Relaxed structures from a DFT study of the bcc Mo(110) / 9 atomic planes of O-terminated monoclinic MoO2(010) / hcp Ru(0001) junction

They can include metastable forms and reference structures, such as a clean host or a free molecule. Learned potentials proposed many of the starting structures, and made any amorphous part.

The stack (Mo151O72Ru135), relaxed in r2SCAN under constraints:
358
Lattice="11.5232 0 0 -3.6786 14.4293 0 0 0 41" pbc="T T F"
Mo 9.94 0.314 6.5
Mo 6.774 0.941 6.5
Mo 3.608 1.568 6.5
Mo 0.442 2.196 6.5
Mo 8.799 2.823 6.5
Mo 5.633 3.45 6.5
Mo 2.467 4.078 6.5
Mo -0.699 4.705 6.5
Mo 7.659 5.333 6.5
Mo 4.493 5.96 6.5
Mo 1.327 6.587 6.5
Mo -1.839 7.215 6.5
Mo 6.518 7.842 6.5
Mo 3.352 8.469 6.5
Mo 0.186 9.097 6.5
Mo 8.543 9.724 6.5
Mo 5.377 10.351 6.5
Mo 2.211 10.979 6.5
Mo -0.955 11.606 6.5
Mo 7.402 12.234 6.5
Mo 4.236 12.861 6.5
Mo 1.07 13.488 6.5
Mo -2.096 14.116 6.5
Mo 0 0 8.702
Mo 8.357 0.627 8.702
Mo 5.191 1.255 8.702
Mo 2.025 1.882 8.702
Mo 10.382 2.509 8.702
Mo 7.216 3.137 8.702
Mo 4.05 3.764 8.702
Mo 0.884 4.392 8.702
Mo 9.242 5.019 8.702
Mo 6.076 5.646 8.702
Mo 2.91 6.274 8.702
Mo -0.256 6.901 8.702
Mo 8.101 7.528 8.702
Mo 4.935 8.156 8.702
Mo 1.769 8.783 8.702
Mo -1.397 9.41 8.702
Mo 6.96 10.038 8.702
Mo 3.794 10.665 8.702
Mo 0.628 11.293 8.702
Mo -2.538 11.92 8.702
Mo 5.819 12.547 8.702
Mo 2.653 13.175 8.702
Mo -0.513 13.802 8.702
Mo 9.947 0.325 10.908
Mo 6.781 0.932 10.904
Mo 3.611 1.557 10.892
Mo 0.451 2.188 10.895
Mo 8.81 2.826 10.894
Mo 5.626 3.448 10.902
Mo 2.462 4.077 10.893
Mo -0.697 4.71 10.888
Mo 7.653 5.346 10.89
Mo 4.483 5.956 10.911
Mo 1.322 6.596 10.89
Mo -1.843 7.236 10.903
Mo 6.516 7.848 10.911
Mo 3.354 8.453 10.927
Mo 0.194 9.099 10.898
Mo 8.544 9.74 10.909
Mo 5.383 10.345 10.926
Mo 2.214 10.957 10.922
Mo -0.946 11.603 10.908
Mo 7.4 12.253 10.927
Mo 4.241 12.841 10.927
Mo 1.079 13.474 10.907
Mo -2.089 14.117 10.905
Mo 8.338 0.597 13.129
Mo 5.227 1.195 13.11
Mo 2.03 1.903 13.086
Mo 10.404 2.546 13.098
Mo 7.193 3.171 13.067
Mo 4.069 3.711 13.1
Mo 0.86 4.432 13.061
Mo 9.267 5.067 13.095
Mo 6.063 5.692 13.114
Mo 2.934 6.212 13.136
Mo -0.299 6.936 13.074
Mo 8.102 7.555 13.117
Mo 1.765 8.725 13.133
Mo -1.43 9.44 13.117
Mo 6.946 10.06 13.132
Mo 0.62 11.261 13.111
Mo -2.541 11.958 13.111
Mo 5.819 12.567 13.13
Mo 2.667 13.122 13.128
Mo -0.479 13.793 13.104
Mo 0.037 0.012 13.168
Mo 4.918 8.158 13.158
Mo 3.784 10.62 13.151
Mo 0.509 2.327 15.231
Mo 8.728 2.844 15.161
Mo 5.716 3.458 15.197
Mo 7.653 5.346 15.217
Mo -1.963 14.179 15.24
Mo 9.866 0.513 15.299
Mo 6.82 0.972 15.252
Mo 3.678 1.491 15.275
Mo 2.46 4.014 15.259
Mo -0.782 4.804 15.27
Mo 4.529 5.832 15.314
Mo 1.214 6.528 15.251
Mo 6.482 7.814 15.332
Mo 0.135 9.05 15.276
Mo 8.542 9.846 15.258
Mo 5.457 10.289 15.304
Mo 2.351 10.832 15.319
Mo -0.924 11.618 15.31
Mo 1.189 13.35 15.338
Mo 9.604 7.373 15.404
Mo 3.289 8.336 15.407
Mo 7.491 12.289 15.403
Mo 4.223 12.659 15.43
O 5.869 13.295 16.459
O 9.088 4.245 16.642
O 5.153 2.056 16.698
O 7.888 6.788 16.721
O 2.688 13.944 16.728
O 11.015 1.708 16.851
O 3.547 4.476 16.909
O 2.264 6.989 16.919
O 5.963 9.12 16.946
O -3.082 13.65 16.855
O 0.436 9.191 17.194
O -0.884 11.594 17.248
Mo 1.661 5.066 17.63
Mo 0.331 7.198 17.645
Mo -1.514 9.685 17.56
Mo 4.053 9.845 17.565
Mo 4.583 0.258 17.711
Mo 9.196 2.268 17.711
Mo 3.343 2.448 17.73
Mo 7.242 5.031 17.748
Mo 10.437 0.063 17.826
Mo -2.795 11.827 17.778
Mo 2.789 12.049 17.762
Mo 5.997 7.204 17.877
O 7.401 3.053 18.51
O -0.116 5.468 18.489
O -1.493 7.837 18.469
O 8.712 0.639 18.637
O 1.634 3.114 18.574
O 4.266 7.84 18.646
O 8.223 10.169 18.566
O 2.418 10.336 18.634
O 0.988 12.769 18.648
O 2.926 0.747 18.665
O 5.551 5.47 18.662
O 6.953 12.593 18.691
O 5.901 0.674 19.103
O 10.344 3.116 19.129
O 8.58 5.462 19.072
O 4.049 12.719 19.129
O 0.12 0.636 19.208
O 4.543 3.111 19.218
O 2.734 5.463 19.236
O 7.204 7.903 19.227
O 5.362 10.278 19.172
O 1.408 7.91 19.315
O -0.469 10.205 19.337
O -1.819 12.769 19.317
Mo 6.336 2.368 20.024
Mo 9.02 7.185 19.993
Mo 7.56 0.155 20.144
Mo 0.563 2.367 20.076
Mo 10.232 4.95 20.064
Mo 3.174 7.166 20.134
Mo -0.018 11.941 20.089
Mo 5.798 11.963 20.067
Mo 1.754 0.13 20.25
Mo 4.382 4.915 20.235
Mo 1.276 9.726 20.186
Mo 7.027 9.732 20.181
O -0.786 6.668 20.847
O 0.488 4.22 20.912
O 6.257 4.196 20.903
O 8.889 9.02 20.855
O 5.666 13.774 20.947
O 8.036 1.893 20.953
O 3.105 9.002 21.028
O 7.495 11.429 21.026
O 1.728 11.462 20.979
O -0.134 13.863 20.956
O 2.197 1.873 21.118
O 4.879 6.635 21.058
O 9.122 4.238 21.499
O 7.843 6.638 21.498
O 5.122 1.833 21.608
O 10.886 1.857 21.597
O 5.951 9.035 21.623
O 4.584 11.469 21.635
O 2.772 13.871 21.56
O 3.336 4.218 21.714
O 2.003 6.676 21.693
O 0.225 9.039 21.691
O -1.149 11.453 21.666
O -2.982 13.856 21.714
Mo 4.696 0.085 22.426
Mo 7.395 4.944 22.416
Mo 1.448 4.976 22.474
Mo 6.149 7.101 22.49
Mo -1.58 9.689 22.517
Mo 2.847 12.043 22.523
Mo 10.469 0.185 22.576
Mo 3.439 2.283 22.632
Mo 9.158 2.37 22.553
Mo 0.209 7.169 22.621
Mo 4.14 9.822 22.574
Mo -2.89 11.845 22.615
O 8.54 0.55 23.042
O -0.472 5.34 23.004
O -1.703 7.733 22.994
O 0.942 12.603 23.024
O 5.569 5.27 23.102
O 8.037 9.916 23.063
O 7.324 3.035 23.212
O 1.497 3.057 23.294
O 2.268 10.255 23.287
O 6.759 12.602 23.258
O 2.896 0.362 23.352
O 4.346 7.832 23.354
Ru 8.429 3.846 24.714
Ru 4.196 0.674 24.885
Ru 6.312 2.23 24.938
Ru 1.529 4.316 24.944
Ru 8.152 6.538 24.915
Ru 5.789 7.643 24.927
Ru -1.154 8.137 24.855
Ru 0.972 9.688 24.947
Ru 3.16 11.279 24.883
Ru -1.708 13.422 24.865
Ru 2.871 13.988 24.924
Ru 11.176 0.14 24.961
Ru 8.715 1.092 24.957
Ru -0.691 2.754 25.001
Ru 3.903 3.324 24.996
Ru 6.007 4.95 25.032
Ru -0.892 5.421 24.959
Ru 3.616 5.948 25.039
Ru 1.271 7.012 24.964
Ru 7.934 9.259 24.968
Ru 5.521 10.228 25.021
Ru -1.459 10.859 24.96
Ru 7.687 11.935 25.009
Ru 0.744 12.41 25.001
Ru 5.288 12.845 24.998
Ru 1.71 1.753 25.067
Ru 3.385 8.603 25.066
Ru 7.183 0.988 27.033
Ru 4.798 2.061 27.049
Ru 9.074 5.266 27.019
Ru 6.706 6.347 27.031
Ru -0.799 12.231 27.05
Ru 3.758 12.732 27.046
Ru 1.369 13.82 27.032
Ru 2.62 0.446 27.109
Ru 0.21 1.517 27.102
Ru 9.35 2.605 27.07
Ru 2.394 3.116 27.14
Ru 6.947 3.635 27.07
Ru -0.045 4.197 27.062
Ru 4.528 4.736 27.128
Ru 2.132 5.784 27.112
Ru -0.279 6.856 27.051
Ru 4.253 7.384 27.136
Ru 8.837 7.926 27.056
Ru 1.834 8.468 27.064
Ru 6.448 9 27.095
Ru -0.536 9.55 27.055
Ru 4.034 10.056 27.108
Ru 8.587 10.593 27.09
Ru 1.601 11.119 27.066
Ru 6.138 11.663 27.125
Ru -3.173 13.28 27.085
Ru 5.916 14.328 27.079
Ru 11.117 0.106 29.231
Ru 4.158 0.638 29.211
Ru 8.705 1.168 29.227
Ru 1.743 1.702 29.244
Ru 6.307 2.236 29.232
Ru -0.665 2.778 29.238
Ru 8.458 3.853 29.198
Ru 1.481 4.38 29.227
Ru 6.059 4.911 29.236
Ru -0.925 5.448 29.231
Ru 8.207 6.517 29.221
Ru 1.23 7.047 29.234
Ru 5.802 7.582 29.22
Ru -1.167 8.122 29.206
Ru 3.378 8.653 29.247
Ru 7.951 9.18 29.238
Ru 0.976 9.723 29.231
Ru -1.42 10.805 29.225
Ru 3.13 11.329 29.213
Ru 7.691 11.861 29.225
Ru 0.729 12.395 29.238
Ru 5.28 12.93 29.24
Ru -1.67 13.463 29.233
Ru 2.88 14.007 29.218
Ru 3.909 3.311 29.25
Ru 3.645 5.976 29.263
Ru 5.546 10.249 29.258
Ru 2.629 0.45 31.374
Ru 7.188 0.985 31.374
Ru 0.223 1.519 31.374
Ru 4.781 2.054 31.374
Ru 9.34 2.588 31.374
Ru 2.375 3.122 31.374
Ru 6.933 3.657 31.374
Ru -0.032 4.191 31.374
Ru 4.527 4.726 31.374
Ru 9.085 5.26 31.374
Ru 2.12 5.795 31.374
Ru 6.679 6.329 31.374
Ru -0.286 6.863 31.374
Ru 4.272 7.398 31.374
Ru 8.831 7.932 31.374
Ru 1.866 8.467 31.374
Ru 6.424 9.001 31.374
Ru -0.54 9.536 31.374
Ru 4.018 10.07 31.374
Ru 8.576 10.604 31.374
Ru 1.612 11.139 31.374
Ru 6.17 11.673 31.374
Ru -0.795 12.208 31.374
Ru 3.764 12.742 31.374
Ru -3.201 13.276 31.374
Ru 1.357 13.811 31.374
Ru 5.916 14.345 31.374
Ru 11.118 0.104 33.522
Ru 4.153 0.638 33.522
Ru 8.711 1.172 33.522
Ru 1.747 1.707 33.522
Ru 6.305 2.241 33.522
Ru -0.66 2.776 33.522
Ru 3.899 3.31 33.522
Ru 8.457 3.845 33.522
Ru 1.492 4.379 33.522
Ru 6.051 4.913 33.522
Ru -0.914 5.448 33.522
Ru 3.644 5.982 33.522
Ru 8.202 6.517 33.522
Ru 1.238 7.051 33.522
Ru 5.796 7.585 33.522
Ru -1.169 8.12 33.522
Ru 3.39 8.654 33.522
Ru 7.948 9.189 33.522
Ru 0.983 9.723 33.522
Ru 5.542 10.258 33.522
Ru -1.423 10.792 33.522
Ru 3.135 11.326 33.522
Ru 7.694 11.861 33.522
Ru 0.729 12.395 33.522
Ru 5.287 12.93 33.522
Ru -1.678 13.464 33.522
Ru 2.881 13.998 33.522

The stack (Mo151O72Ru134), relaxed in r2SCAN under constraints:
357
Lattice="11.5232 0 0 -3.6786 14.4293 0 0 0 41" pbc="T T F"
Mo 9.94 0.314 6.5
Mo 6.774 0.941 6.5
Mo 3.608 1.568 6.5
Mo 0.442 2.196 6.5
Mo 8.799 2.823 6.5
Mo 5.633 3.45 6.5
Mo 2.467 4.078 6.5
Mo -0.699 4.705 6.5
Mo 7.659 5.333 6.5
Mo 4.493 5.96 6.5
Mo 1.327 6.587 6.5
Mo -1.839 7.215 6.5
Mo 6.518 7.842 6.5
Mo 3.352 8.469 6.5
Mo 0.186 9.097 6.5
Mo 8.543 9.724 6.5
Mo 5.377 10.351 6.5
Mo 2.211 10.979 6.5
Mo -0.955 11.606 6.5
Mo 7.402 12.234 6.5
Mo 4.236 12.861 6.5
Mo 1.07 13.488 6.5
Mo -2.096 14.116 6.5
Mo 0 0 8.702
Mo 8.357 0.627 8.702
Mo 5.191 1.255 8.702
Mo 2.025 1.882 8.702
Mo 10.382 2.509 8.702
Mo 7.216 3.137 8.702
Mo 4.05 3.764 8.702
Mo 0.884 4.392 8.702
Mo 9.242 5.019 8.702
Mo 6.076 5.646 8.702
Mo 2.91 6.274 8.702
Mo -0.256 6.901 8.702
Mo 8.101 7.528 8.702
Mo 4.935 8.156 8.702
Mo 1.769 8.783 8.702
Mo -1.397 9.41 8.702
Mo 6.96 10.038 8.702
Mo 3.794 10.665 8.702
Mo 0.628 11.293 8.702
Mo -2.538 11.92 8.702
Mo 5.819 12.547 8.702
Mo 2.653 13.175 8.702
Mo -0.513 13.802 8.702
Mo 9.949 0.325 10.907
Mo 6.782 0.932 10.905
Mo 3.61 1.558 10.892
Mo 0.45 2.188 10.896
Mo 8.81 2.824 10.895
Mo 5.626 3.448 10.902
Mo 2.462 4.08 10.894
Mo -0.697 4.712 10.889
Mo 7.652 5.347 10.891
Mo 4.482 5.956 10.912
Mo 1.322 6.597 10.892
Mo -1.843 7.237 10.904
Mo 6.516 7.848 10.911
Mo 3.353 8.451 10.926
Mo 0.194 9.1 10.9
Mo 8.545 9.741 10.91
Mo 5.383 10.344 10.924
Mo 2.213 10.957 10.923
Mo -0.946 11.603 10.91
Mo 7.4 12.253 10.927
Mo 4.242 12.841 10.926
Mo 1.078 13.474 10.908
Mo -2.089 14.116 10.907
Mo 8.34 0.594 13.136
Mo 5.227 1.196 13.108
Mo 2.027 1.905 13.083
Mo 10.404 2.547 13.1
Mo 7.196 3.171 13.068
Mo 4.066 3.714 13.101
Mo 0.857 4.432 13.062
Mo 9.266 5.069 13.094
Mo 6.062 5.689 13.115
Mo 2.931 6.219 13.141
Mo -0.3 6.939 13.077
Mo 8.104 7.557 13.116
Mo 1.762 8.726 13.137
Mo -1.426 9.44 13.124
Mo 6.956 10.06 13.126
Mo 3.785 10.615 13.138
Mo 0.618 11.262 13.112
Mo -2.538 11.957 13.119
Mo 5.823 12.565 13.127
Mo 2.67 13.118 13.128
Mo -0.481 13.794 13.108
Mo 0.037 0.01 13.171
Mo 4.915 8.155 13.157
Mo 6.824 0.962 15.237
Mo 0.504 2.326 15.24
Mo 8.731 2.843 15.168
Mo 5.717 3.451 15.194
Mo 7.658 5.345 15.221
Mo -1.965 14.187 15.242
Mo 9.876 0.519 15.306
Mo 3.665 1.508 15.267
Mo 2.443 4.027 15.257
Mo -0.786 4.801 15.273
Mo 4.525 5.833 15.316
Mo 1.192 6.537 15.257
Mo 6.492 7.806 15.322
Mo 0.129 9.059 15.295
Mo 8.544 9.85 15.277
Mo 5.459 10.284 15.29
Mo 2.354 10.835 15.308
Mo -0.93 11.616 15.32
Mo 1.184 13.354 15.329
Mo 9.602 7.374 15.406
Mo 3.288 8.329 15.431
Mo 7.499 12.297 15.424
Mo 4.285 12.621 15.431
O 5.885 13.303 16.477
O 9.1 4.248 16.646
O 5.104 2.085 16.704
O 7.919 6.795 16.726
O 2.646 13.977 16.732
O 11.018 1.709 16.87
O 3.514 4.491 16.904
O 2.226 7.008 16.926
O 6.007 9.129 16.93
O -3.079 13.649 16.867
O 0.407 9.207 17.215
O -0.919 11.604 17.253
Mo 4.09 9.875 17.54
Mo 1.627 5.081 17.636
Mo -1.536 9.688 17.619
Mo 4.544 0.284 17.687
Mo 9.192 2.26 17.724
Mo 3.304 2.463 17.728
Mo 7.263 5.037 17.744
Mo 0.3 7.22 17.681
Mo 2.779 12.073 17.693
Mo -2.824 11.823 17.797
Mo 10.442 0.066 17.853
Mo 6.037 7.214 17.862
O 7.395 3.051 18.484
O -0.132 5.501 18.544
O 8.688 0.619 18.615
O 1.591 3.146 18.579
O 5.552 5.481 18.606
O -1.504 7.864 18.583
O 4.289 7.859 18.601
O 2.432 10.373 18.594
O 0.967 12.799 18.62
O 2.895 0.759 18.658
O 8.226 10.188 18.666
O 6.96 12.594 18.729
O 5.871 0.68 19.08
O 10.321 3.131 19.147
O 8.572 5.459 19.112
O 4.034 12.716 19.119
O 0.107 0.64 19.235
O 4.523 3.128 19.188
O 2.746 5.498 19.206
O 5.373 10.255 19.171
O 1.415 7.946 19.298
O 7.197 7.892 19.279
O -0.471 10.279 19.345
O -1.81 12.804 19.333
Mo 6.305 2.38 19.998
Mo 7.5 0.115 20.125
Mo 0.546 2.389 20.093
Mo 10.235 4.959 20.102
Mo 3.203 7.209 20.073
Mo 8.965 7.153 20.087
Mo 1.305 9.784 20.142
Mo 5.777 11.925 20.09
Mo -0.002 12.023 20.067
Mo 4.402 4.935 20.19
Mo 7.011 9.74 20.239
Mo 1.742 0.139 20.289
O 6.249 4.205 20.821
O 8.028 1.845 20.87
O 0.469 4.257 20.939
O -0.807 6.661 20.948
O 3.113 9.004 20.947
O 5.632 13.792 20.937
O 4.903 6.647 21.015
O 8.812 9.035 20.994
O 1.709 11.535 20.976
O -0.091 13.867 20.968
O 2.214 1.889 21.053
O 7.392 11.444 21.186
O 5.144 1.853 21.561
O 10.866 1.87 21.571
O 9.126 4.213 21.576
O 3.316 4.264 21.639
O 7.806 6.588 21.601
O 2.019 6.701 21.635
O 0.214 9.123 21.605
O 4.584 11.424 21.611
O 2.767 13.864 21.561
O 5.963 9.007 21.704
O -1.222 11.525 21.689
O -3.042 13.864 21.731
Mo 4.712 0.164 22.491
Mo 10.344 0.167 22.473
Mo 9.106 2.36 22.518
Mo 7.375 4.863 22.528
Mo 1.531 5.013 22.508
Mo 0.271 7.272 22.517
Mo -1.561 9.737 22.469
Mo 2.888 11.96 22.538
Mo 3.459 2.38 22.596
Mo 6.07 7.034 22.579
Mo 4.181 9.766 22.602
Mo -2.903 11.889 22.731
O 8.452 0.548 23.004
O 7.195 2.904 23.043
O 5.489 5.098 23.038
O -1.628 7.803 22.996
O 2.84 0.532 23.141
O 1.507 3.11 23.138
O 2.242 10.156 23.07
O 1.103 12.691 23.242
O -0.297 5.486 23.277
O 4.169 7.724 23.265
O 8.174 10.036 23.456
O 6.585 12.729 23.458
Ru 2.429 13.446 24.711
Ru 8.022 3.382 24.787
Ru 0.794 6.477 24.814
Ru 4.85 12.374 24.831
Ru 5.846 1.774 24.864
Ru 10.394 2.172 24.916
Ru 10.079 4.945 24.923
Ru 7.711 6.122 24.896
Ru 7.387 8.672 24.878
Ru 0.489 9.187 24.867
Ru -1.883 10.374 24.882
Ru 2.707 10.831 24.895
Ru 7.038 14.008 24.934
Ru 3.61 0.168 24.984
Ru 8.237 0.658 24.964
Ru 1.248 1.214 25.01
Ru 3.467 2.879 24.973
Ru 1.083 3.806 24.986
Ru 5.562 4.479 24.963
Ru 3.131 5.451 25
Ru 5.278 7.137 24.983
Ru -1.661 7.652 24.982
Ru 2.905 8.132 24.976
Ru 5.082 9.729 24.987
Ru 0.221 11.91 24.961
Ru -2.157 12.988 24.959
Ru 3.925 13.672 26.948
Ru 5.239 0.361 27.021
Ru 9.759 0.862 27.027
Ru 7.351 1.941 27.026
Ru 4.975 2.993 27.033
Ru 9.525 3.542 27.007
Ru 7.117 4.633 27.027
Ru 9.244 6.197 27.004
Ru 2.278 6.756 27.021
Ru -0.111 7.827 27.01
Ru 8.977 8.909 27.029
Ru -0.375 10.485 27.012
Ru 4.218 11.049 27.003
Ru 1.789 12.089 27.017
Ru -0.604 13.145 27.049
Ru 2.799 1.415 27.096
Ru 0.382 2.459 27.076
Ru 2.54 4.1 27.092
Ru 0.107 5.123 27.074
Ru 4.698 5.674 27.084
Ru 6.854 7.305 27.071
Ru 4.415 8.369 27.111
Ru 1.998 9.399 27.057
Ru 6.617 9.97 27.089
Ru -2.813 11.596 27.067
Ru 6.341 12.589 27.103
Ru -3.02 14.241 27.066
Ru 3.695 0.146 29.199
Ru 8.235 0.677 29.205
Ru 1.281 1.216 29.21
Ru 5.844 1.751 29.205
Ru 10.393 2.274 29.205
Ru 3.445 2.831 29.199
Ru 7.997 3.354 29.158
Ru 1.016 3.883 29.216
Ru 5.589 4.417 29.203
Ru 10.13 4.958 29.215
Ru 3.18 5.498 29.212
Ru 7.74 6.03 29.192
Ru 0.765 6.554 29.17
Ru 5.326 7.098 29.2
Ru -1.638 7.63 29.189
Ru 2.911 8.167 29.215
Ru 7.485 8.704 29.205
Ru 0.509 9.228 29.209
Ru 5.079 9.777 29.214
Ru -1.884 10.304 29.178
Ru 2.674 10.836 29.173
Ru 7.226 11.365 29.199
Ru 0.262 11.901 29.208
Ru 4.807 12.448 29.209
Ru -2.135 12.973 29.197
Ru 2.424 13.507 29.155
Ru 6.966 14.038 29.194
Ru 5.212 0.337 31.339
Ru 9.771 0.871 31.339
Ru 2.806 1.406 31.339
Ru 7.364 1.94 31.339
Ru 0.4 2.475 31.339
Ru 4.958 3.009 31.339
Ru 9.516 3.543 31.339
Ru 2.552 4.078 31.339
Ru 7.11 4.612 31.339
Ru 0.145 5.147 31.339
Ru 4.704 5.681 31.339
Ru 9.262 6.216 31.339
Ru 2.297 6.75 31.339
Ru 6.856 7.284 31.339
Ru -0.109 7.819 31.339
Ru 4.449 8.353 31.339
Ru 9.008 8.888 31.339
Ru 2.043 9.422 31.339
Ru 6.601 9.956 31.339
Ru -0.364 10.491 31.339
Ru 4.195 11.025 31.339
Ru -2.77 11.56 31.339
Ru 1.788 12.094 31.339
Ru 6.347 12.629 31.339
Ru -0.618 13.163 31.339
Ru 3.94 13.697 31.339
Ru -3.024 14.232 31.339
Ru 3.689 0.149 33.487
Ru 8.247 0.684 33.487
Ru 1.282 1.218 33.487
Ru 5.841 1.753 33.487
Ru 10.399 2.287 33.487
Ru 3.434 2.821 33.487
Ru 7.993 3.356 33.487
Ru 1.028 3.89 33.487
Ru 5.586 4.425 33.487
Ru 10.145 4.959 33.487
Ru 3.18 5.494 33.487
Ru 7.738 6.028 33.487
Ru 0.774 6.562 33.487
Ru 5.332 7.097 33.487
Ru -1.633 7.631 33.487
Ru 2.926 8.166 33.487
Ru 7.484 8.7 33.487
Ru 0.519 9.234 33.487
Ru 5.077 9.769 33.487
Ru -1.887 10.303 33.487
Ru 2.671 10.838 33.487
Ru 7.229 11.372 33.487
Ru 0.265 11.907 33.487
Ru 4.823 12.441 33.487
Ru -2.142 12.975 33.487
Ru 2.417 13.51 33.487
Ru 6.975 14.044 33.487
